Relaxed structures: SnMg2F6

A uniaxial stress strained SnMg2F6 along [0001]. Positive strain is tensile. Indices refer to the conventional cell of the ordered crystal (P-62m). The atoms and the rest of the lattice relaxed, so that the only stress is the imposed one.

SnMg2F6 (P-62m), relaxed in PBEsol (VASP):
{"group": "P-62m", "cell": {"a": 5.101, "c": 5.407}, "sites": [["F", "6i", 0, 0.6213, 0.2242], ["Mg", "2c", "1/3", "2/3", 0], ["Sn", "1b", 0, 0, 0.5]]}

SnMg2F6 (P-62m), relaxed in LDA (GPAW):
{"group": "P-62m", "cell": {"a": 5.024, "c": 5.305}, "sites": [["F", "6i", 0, 0.6199, 0.2265], ["Mg", "2c", "1/3", "2/3", 0], ["Sn", "1b", 0, 0, 0.5]]}

SnMg2F6 (P-62m), -1% uniaxial strain along [0001], relaxed in PBEsol (VASP):
{"group": "P-62m", "cell": {"a": 5.114, "c": 5.353}, "sites": [["F", "6i", 0, 0.6197, 0.2259], ["Mg", "2c", "1/3", "2/3", 0], ["Sn", "1b", 0, 0, 0.5]]}

SnMg2F6 (P-62m), -1% uniaxial strain along [0001], relaxed in LDA (GPAW):
{"group": "P-62m", "cell": {"a": 5.037, "c": 5.253}, "sites": [["F", "6i", 0, 0.6182, 0.2283], ["Mg", "2c", "1/3", "2/3", 0], ["Sn", "1b", 0, 0, 0.5]]}

SnMg2F6 (P-62m), -0.5% uniaxial strain along [0001], relaxed in PBEsol (VASP):
{"group": "P-62m", "cell": {"a": 5.108, "c": 5.38}, "sites": [["F", "6i", 0, 0.6205, 0.225], ["Mg", "2c", "1/3", "2/3", 0], ["Sn", "1b", 0, 0, 0.5]]}

SnMg2F6 (P-62m), -0.5% uniaxial strain along [0001], relaxed in LDA (GPAW):
{"group": "P-62m", "cell": {"a": 5.03, "c": 5.28}, "sites": [["F", "6i", 0, 0.619, 0.2274], ["Mg", "2c", "1/3", "2/3", 0], ["Sn", "1b", 0, 0, 0.5]]}

SnMg2F6 (P-62m), +0.5% uniaxial strain along [0001], relaxed in PBEsol (VASP):
{"group": "P-62m", "cell": {"a": 5.095, "c": 5.434}, "sites": [["F", "6i", 0, 0.6221, 0.2233], ["Mg", "2c", "1/3", "2/3", 0], ["Sn", "1b", 0, 0, 0.5]]}

SnMg2F6 (P-62m), +0.5% uniaxial strain along [0001], relaxed in LDA (GPAW):
{"group": "P-62m", "cell": {"a": 5.017, "c": 5.333}, "sites": [["F", "6i", 0, 0.6207, 0.2256], ["Mg", "2c", "1/3", "2/3", 0], ["Sn", "1b", 0, 0, 0.5]]}

SnMg2F6 (P-62m), +1% uniaxial strain along [0001], relaxed in PBEsol (VASP):
{"group": "P-62m", "cell": {"a": 5.089, "c": 5.461}, "sites": [["F", "6i", 0, 0.6229, 0.2225], ["Mg", "2c", "1/3", "2/3", 0], ["Sn", "1b", 0, 0, 0.5]]}

SnMg2F6 (P-62m), +1% uniaxial strain along [0001], relaxed in LDA (GPAW):
{"group": "P-62m", "cell": {"a": 5.011, "c": 5.359}, "sites": [["F", "6i", 0, 0.6215, 0.2248], ["Mg", "2c", "1/3", "2/3", 0], ["Sn", "1b", 0, 0, 0.5]]}

SnMg2F6 (P-62m), +1% uniaxial strain along [0001], other dimensions held, relaxed in PBEsol (VASP):
{"group": "P-62m", "cell": {"a": 5.101, "c": 5.461}, "sites": [["F", "6i", 0, 0.6228, 0.2225], ["Mg", "2c", "1/3", "2/3", 0], ["Sn", "1b", 0, 0, 0.5]]}

SnMg2F6 (P-62m), +1% uniaxial strain along [0001], other dimensions held, relaxed in LDA (GPAW):
{"group": "P-62m", "cell": {"a": 5.024, "c": 5.359}, "sites": [["F", "6i", 0, 0.6213, 0.2248], ["Mg", "2c", "1/3", "2/3", 0], ["Sn", "1b", 0, 0, 0.5]]}
